Relaxed structures: Fdd2 Sr3P4(110) on Fd-3m Ge(100)

1 cell of Sr3P4(110) on 4 of Ge(100), with [001] along [001]; the film is strained by +0.7% and −3.1% in the plane and +0.9% along its normal. The learned potential PET-MAD placed the film on the substrate, for up to three pairs of terminations. DFT then relaxed up to 6 Å on each side of the interface, with the rest of the substrate held and the rest of the film rigid, and the same atoms of each slab alone.

The strained slab of Fdd2 Sr3P4(110) alone (32 P and 24 Sr atoms), relaxed in r2SCAN+rVV10:
56
Lattice="4.0008 4.0008 0 -8.0016 8.0016 0 0 0 35.84" pbc="T T F"
P -2.046 6.868 7.022
Sr 0.033 5.001 7.835
Sr -4.76 7.865 7.754
P 2.253 2.853 8.549
P -3.546 10.497 8.598
P -2.816 5.669 8.678
Sr -1.296 8.262 9.559
Sr -0.098 1.151 9.792
P 1.252 3.776 10.421
P 1.101 6.006 10.397
P -3.723 6.729 10.535
Sr -1.605 4.694 11.447
Sr -4.562 9.656 11.434
P -2.506 7.558 12.25
P -7.146 8.181 12.546
Sr 1.972 5.083 13.284
Sr -4.995 6.069 13.261
P -0.683 3.69 14.228
P -3.922 10.961 14.227
P -2.896 3.932 14.258
Sr -1.409 6.455 15.142
Sr -6.409 9.46 15.138
P -3.95 4.993 16.026
P -4.182 7.199 16.039
P 3.075 3.976 16.055
Sr -1.815 2.877 17.016
Sr -2.797 9.86 16.99
P 0.307 0.726 17.746
P -0.378 5.389 18.092
Sr 1.779 3.296 18.823
Sr -3.256 6.311 18.847
P -1.149 4.187 19.79
P -1.91 8.918 19.79
P -4.123 9.16 19.82
Sr 0.366 6.686 20.701
Sr -6.637 7.682 20.705
P 2.592 4.426 21.602
P -2.153 5.204 21.617
P -5.178 10.221 21.588
Sr -0.023 3.086 22.553
Sr -3.043 8.105 22.579
P -0.92 5.954 23.309
P -5.549 6.593 23.603
Sr -3.431 4.519 24.395
Sr -4.414 11.5 24.383
P -2.352 9.371 25.287
P 0.923 2.183 25.408
P -1.307 2.349 25.409
Sr 0.073 4.995 26.04
Sr -4.83 7.813 26.287
P -3.439 10.299 27.136
P -2.589 5.554 27.216
P -2.236 3.354 27.288
Sr -0.102 1.147 27.988
Sr -1.225 8.334 28.054
P -6.241 7.027 28.817
